Relaxed crystal structures

TaCoP (Pnma), relaxed in PBEsol:
{"group": "Pnma", "cell": {"a": 6.048, "b": 3.564, "c": 6.875}, "sites": [["Ta", "4c", 0.0248, 0.25, 0.1728], ["Co", "4c", 0.1478, 0.25, 0.5633], ["P", "4c", 0.2789, 0.25, 0.8795]]}

Re2P (Pnma), relaxed in r2SCAN:
{"group": "Pnma", "cell": {"a": 5.528, "b": 2.946, "c": 10.053}, "sites": [["Re", "4c", 0.825, 0.25, 0.0646], ["Re", "4c", 0.8535, 0.25, 0.7868], ["P", "4c", 0.4013, 0.25, 0.102]]}

TaIrP (Pnma), relaxed in r2SCAN:
{"group": "Pnma", "cell": {"a": 6.057, "b": 3.943, "c": 7.207}, "sites": [["Ta", "4c", 0.0302, 0.25, 0.1686], ["Ir", "4c", 0.135, 0.25, 0.5762], ["P", "4c", 0.2509, 0.25, 0.88]]}

WReP (Pnma), relaxed in r2SCAN:
{"group": "Pnma", "cell": {"a": 5.841, "b": 4.107, "c": 7.025}, "sites": [["W", "4c", -0.0025, 0.25, 0.1799], ["Re", "4c", 0.1368, 0.25, 0.5732], ["P", "4c", 0.2422, 0.25, 0.895]]}

VOsP (Pnma), no spin, relaxed in r2SCAN:
{"group": "Pnma", "cell": {"a": 6.143, "b": 3.697, "c": 6.95}, "sites": [["V", "4c", 0.0225, 0.25, 0.168], ["Os", "4c", 0.1494, 0.25, 0.5639], ["P", "4c", 0.264, 0.25, 0.8766]]}

TaFeP (Pnma), relaxed in PBEsol:
{"group": "Pnma", "cell": {"a": 6.057, "b": 3.557, "c": 6.866}, "sites": [["Ta", "4c", 0.0216, 0.25, 0.1766], ["Fe", "4c", 0.1418, 0.25, 0.5631], ["P", "4c", 0.2775, 0.25, 0.881]]}
